Relaxed structures from a DFT study of As on Si's site next to interstitial O in SiO2 (P3221)

They can include metastable forms, forms that only their symmetry keeps from distorting, and reference structures, such as a clean host or a free molecule. Many lattices were held, and may come from another functional. Learned potentials proposed many of the starting structures, and made any amorphous part.

A supercell with the defect (1 As, 49 O and 23 Si atoms, charge -1), relaxed in HSE06:
73
Lattice="0 -8.5203 -5.416 0 8.5203 -5.416 9.8384 0 -5.416" pbc="T T T"
O 7.961 0.791 -13.744
O 6.478 -1.294 -13.288
O 8.794 3.224 -13.328
Si 9.679 -4.329 -12.609
Si 7.337 -0.142 -12.597
Si 9.756 4.3 -12.639
O 5.847 2.97 -12.144
O 8.885 5.531 -12.09
O 8.712 -3.331 -11.811
O 8.555 -0.753 -11.743
O 6.385 0.576 -11.541
O 3.298 -0.601 -11.446
Si 6.23 2.057 -10.917
Si 8.635 6.553 -10.875
Si 8.754 -2.055 -10.83
Si 3.705 -2.034 -10.834
O 7.634 -5.904 -10.197
O 7.653 2.49 -10.249
O 5.11 -1.894 -10.094
O 2.663 2.315 -10.131
O 7.55 5.904 -9.884
O 2.57 -2.552 -9.831
O 7.647 -2.246 -9.694
O 0.169 1.7 -9.685
O 5.193 1.889 -9.69
Si 8.646 1.997 -9.086
Si 6.187 6.232 -9.099
Si 8.594 -6.436 -9.02
Si 1.243 -2.223 -9.003
Si 6.207 -2.217 -8.964
Si 3.757 1.987 -8.999
O 8.117 0.65 -8.386
O 5.656 4.884 -8.416
O 0.72 -3.568 -8.298
O 3.399 0.599 -8.255
O 5.969 -3.616 -8.24
O 3.732 -5.095 -7.952
O 1.422 -1.071 -7.904
O 6.219 -1.036 -7.858
O 3.765 3.145 -7.875
O 8.745 3.119 -7.936
O 3.817 -2.668 -7.267
Si 4.716 4.288 -7.266
Si 2.379 -0.017 -7.159
Si 7.178 0.07 -7.213
Si 4.882 -4.219 -7.149
O 1.428 1.175 -6.61
O 3.788 5.442 -6.644
O 1.281 -7.555 -6.531
O 6.272 1.219 -6.547
O 0.815 -5.027 -6.12
O 8.109 -0.571 -6.06
O 5.646 3.704 -6.087
O 0.725 3.633 -6.004
O 3.13 -0.644 -5.873
As 3.921 -2.234 -5.613
O 4.831 -3.772 -5.536
Si 1.232 -6.403 -5.402
Si 1.289 2.243 -5.415
Si 6.173 2.352 -5.401
O 0.357 -1.874 -4.741
O 2.712 2.517 -4.742
O 5.154 -1.457 -4.643
O 0.147 6.833 -4.647
O 2.79 -2.777 -4.418
O 0.263 1.697 -4.294
O 5.18 1.901 -4.227
Si 1.44 -2.341 -3.661
Si 3.746 2.188 -3.546
O 0.951 -3.677 -2.911
O 3.316 0.83 -2.8
O 1.633 -1.165 -2.586
Si 2.388 0.009 -1.794

A supercell with the defect (1 As, 49 O and 23 Si atoms, charge -1), relaxed in PBEsol:
73
Lattice="0 -8.5203 -5.416 0 8.5203 -5.416 9.8384 0 -5.416" pbc="T T T"
O 7.913 0.758 -13.787
O 8.75 3.193 -13.288
O 6.485 -1.362 -13.223
Si 9.656 -4.323 -12.613
Si 7.323 -0.149 -12.586
Si 9.733 4.294 -12.644
O 8.86 5.555 -12.13
O 8.675 -3.285 -11.862
O 8.582 -0.686 -11.715
O 6.345 0.564 -11.532
O 3.258 -0.558 -11.411
Si 6.233 2.065 -10.918
Si 8.652 6.565 -10.881
Si 3.716 -2.007 -10.844
Si 8.775 -2.029 -10.84
O 7.684 2.496 -10.281
O 7.659 -5.887 -10.227
O 2.685 2.329 -10.163
O 5.151 -1.844 -10.138
O 7.599 5.89 -9.855
O 2.624 -2.583 -9.806
O 7.691 -2.237 -9.666
O 5.221 1.915 -9.654
O 0.19 1.687 -9.649
Si 8.651 1.985 -9.087
Si 6.208 6.205 -9.087
Si 8.583 -6.45 -9.019
Si 1.264 -2.247 -9.01
Si 6.217 -2.215 -8.978
Si 3.755 1.986 -8.995
O 8.102 0.616 -8.416
O 5.671 4.827 -8.438
O 0.715 -3.614 -8.34
O 5.942 -3.644 -8.304
O 3.394 0.57 -8.28
O 3.687 -5.11 -7.926
O 1.401 -1.104 -7.878
O 8.713 3.092 -7.904
O 6.197 -1.065 -7.821
O 3.724 3.137 -7.846
O 3.786 -2.675 -7.267
Si 4.701 4.293 -7.267
Si 4.872 -4.217 -7.163
Si 2.369 -0.025 -7.159
Si 7.164 0.072 -7.208
O 5.844 -5.557 -6.752
O 3.78 5.494 -6.691
O 1.234 -7.516 -6.563
O 1.406 1.184 -6.632
O 6.243 1.241 -6.57
O 0.788 -4.977 -6.075
O 8.108 -0.536 -6.03
O 0.714 3.661 -5.983
O 5.616 3.737 -6.047
O 3.134 -0.614 -5.843
As 3.95 -2.212 -5.599
O 4.909 -3.744 -5.539
Si 1.223 -6.381 -5.398
Si 1.296 2.253 -5.418
Si 6.17 2.365 -5.395
O 0.414 -1.884 -4.794
O 2.748 2.531 -4.781
O 0.202 6.84 -4.692
O 5.194 -1.414 -4.614
O 2.852 -2.789 -4.355
O 0.296 1.691 -4.263
O 5.208 1.888 -4.188
Si 1.452 -2.363 -3.658
Si 3.744 2.177 -3.545
O 0.933 -3.725 -2.95
O 3.289 0.792 -2.837
O 1.575 -1.193 -2.546
Si 2.346 0.013 -1.793

A supercell with the defect (1 As, 49 O and 23 Si atoms, charge -1), relaxed in RPBE:
73
Lattice="0 -8.5203 -5.416 0 8.5203 -5.416 9.8384 0 -5.416" pbc="T T T"
O 7.922 0.718 -13.818
O 8.739 3.156 -13.26
O 6.479 -1.383 -13.187
Si 9.651 -4.313 -12.618
Si 7.323 -0.15 -12.585
Si 9.713 4.284 -12.635
O 8.822 5.548 -12.142
O 8.658 -3.264 -11.888
O 8.585 -0.656 -11.689
O 6.332 0.574 -11.546
O 3.24 -0.539 -11.406
Si 3.721 -1.992 -10.853
Si 6.247 2.074 -10.916
Si 8.656 6.569 -10.885
Si 8.775 -2.022 -10.84
O 7.71 2.503 -10.288
O 7.678 -5.884 -10.231
O 5.167 -1.809 -10.162
O 2.712 2.358 -10.184
O 2.645 -2.59 -9.802
O 7.625 5.891 -9.829
O 7.703 -2.257 -9.651
O 0.218 1.688 -9.641
O 5.243 1.919 -9.637
Si 8.666 1.976 -9.083
Si 6.219 6.198 -9.071
Si 8.596 -6.468 -9.02
Si 1.27 -2.248 -9.023
Si 6.212 -2.215 -8.988
Si 3.763 1.99 -8.998
O 0.707 -3.624 -8.367
O 8.107 0.596 -8.43
O 5.696 4.801 -8.433
O 5.896 -3.65 -8.337
O 3.385 0.561 -8.305
O 3.665 -5.158 -7.895
O 1.378 -1.103 -7.88
O 8.71 3.077 -7.885
O 6.185 -1.073 -7.812
O 3.72 3.131 -7.83
O 3.728 -2.697 -7.251
Si 4.706 4.292 -7.258
Si 4.853 -4.226 -7.163
Si 2.356 -0.017 -7.168
Si 7.16 0.072 -7.211
O 5.865 -5.544 -6.754
O 1.389 1.203 -6.652
O 3.78 5.51 -6.709
O 1.227 -7.477 -6.589
O 6.235 1.253 -6.584
O 0.792 -4.936 -6.059
O 8.108 -0.523 -6.023
O 0.711 3.682 -5.961
O 5.613 3.751 -6.018
O 3.135 -0.584 -5.843
As 3.945 -2.204 -5.587
O 4.925 -3.734 -5.539
Si 1.236 -6.354 -5.403
Si 1.303 2.262 -5.419
Si 6.177 2.366 -5.388
O 0.426 -1.885 -4.809
O 2.771 2.538 -4.802
O 0.23 6.848 -4.73
O 5.207 -1.401 -4.597
O 2.86 -2.779 -4.312
O 0.323 1.68 -4.247
O 5.226 1.868 -4.173
Si 1.435 -2.369 -3.643
Si 3.745 2.15 -3.549
O 0.909 -3.748 -2.959
O 3.276 0.742 -2.88
O 1.515 -1.203 -2.513
Si 2.322 0.013 -1.801

A supercell with the defect (1 As, 49 O and 23 Si atoms, charge -1), relaxed in r2SCAN:
73
Lattice="0 -8.5203 -5.416 0 8.5203 -5.416 9.8384 0 -5.416" pbc="T T T"
O 7.939 0.774 -13.764
O 6.478 -1.324 -13.251
O 8.775 3.207 -13.305
Si 9.664 -4.328 -12.609
Si 7.335 -0.145 -12.589
Si 9.741 4.297 -12.634
O 5.858 2.965 -12.155
O 8.87 5.547 -12.11
O 8.681 -3.311 -11.845
O 8.573 -0.723 -11.73
O 6.376 0.57 -11.531
O 3.265 -0.578 -11.435
Si 6.242 2.06 -10.916
Si 8.643 6.565 -10.878
Si 3.704 -2.016 -10.843
Si 8.761 -2.049 -10.84
O 7.681 2.49 -10.266
O 7.65 -5.896 -10.211
O 2.68 2.316 -10.153
O 5.123 -1.867 -10.117
O 7.578 5.905 -9.863
O 2.593 -2.564 -9.819
O 7.662 -2.239 -9.685
O 0.184 1.697 -9.666
O 5.214 1.905 -9.672
Si 8.658 1.982 -9.086
Si 6.2 6.221 -9.087
Si 8.592 -6.443 -9.018
Si 1.251 -2.234 -9.005
Si 6.206 -2.214 -8.974
Si 3.76 1.982 -9.001
O 8.106 0.627 -8.406
O 5.662 4.859 -8.424
O 0.71 -3.588 -8.318
O 5.949 -3.628 -8.274
O 3.398 0.581 -8.269
O 3.713 -5.109 -7.933
O 1.413 -1.088 -7.889
O 3.747 3.137 -7.864
O 8.739 3.091 -7.914
O 6.206 -1.052 -7.839
O 3.801 -2.664 -7.261
Si 4.704 4.29 -7.267
Si 4.883 -4.227 -7.153
Si 2.376 -0.021 -7.158
Si 7.165 0.073 -7.212
O 3.78 5.471 -6.671
O 1.255 -7.523 -6.557
O 1.425 1.188 -6.624
O 6.259 1.24 -6.563
O 0.799 -4.993 -6.087
O 5.625 3.724 -6.063
O 8.101 -0.549 -6.043
O 0.711 3.649 -5.982
O 3.132 -0.63 -5.856
As 3.933 -2.226 -5.605
O 4.857 -3.769 -5.538
Si 1.23 -6.388 -5.401
Si 1.297 2.252 -5.416
Si 6.173 2.364 -5.397
O 0.384 -1.905 -4.774
O 2.736 2.532 -4.766
O 0.175 6.84 -4.672
O 5.177 -1.447 -4.636
O 2.826 -2.776 -4.382
O 0.291 1.688 -4.275
O 5.199 1.899 -4.205
Si 1.444 -2.361 -3.659
Si 3.747 2.183 -3.548
O 0.944 -3.706 -2.921
O 3.296 0.81 -2.829
O 1.593 -1.178 -2.573
Si 2.357 0.014 -1.803
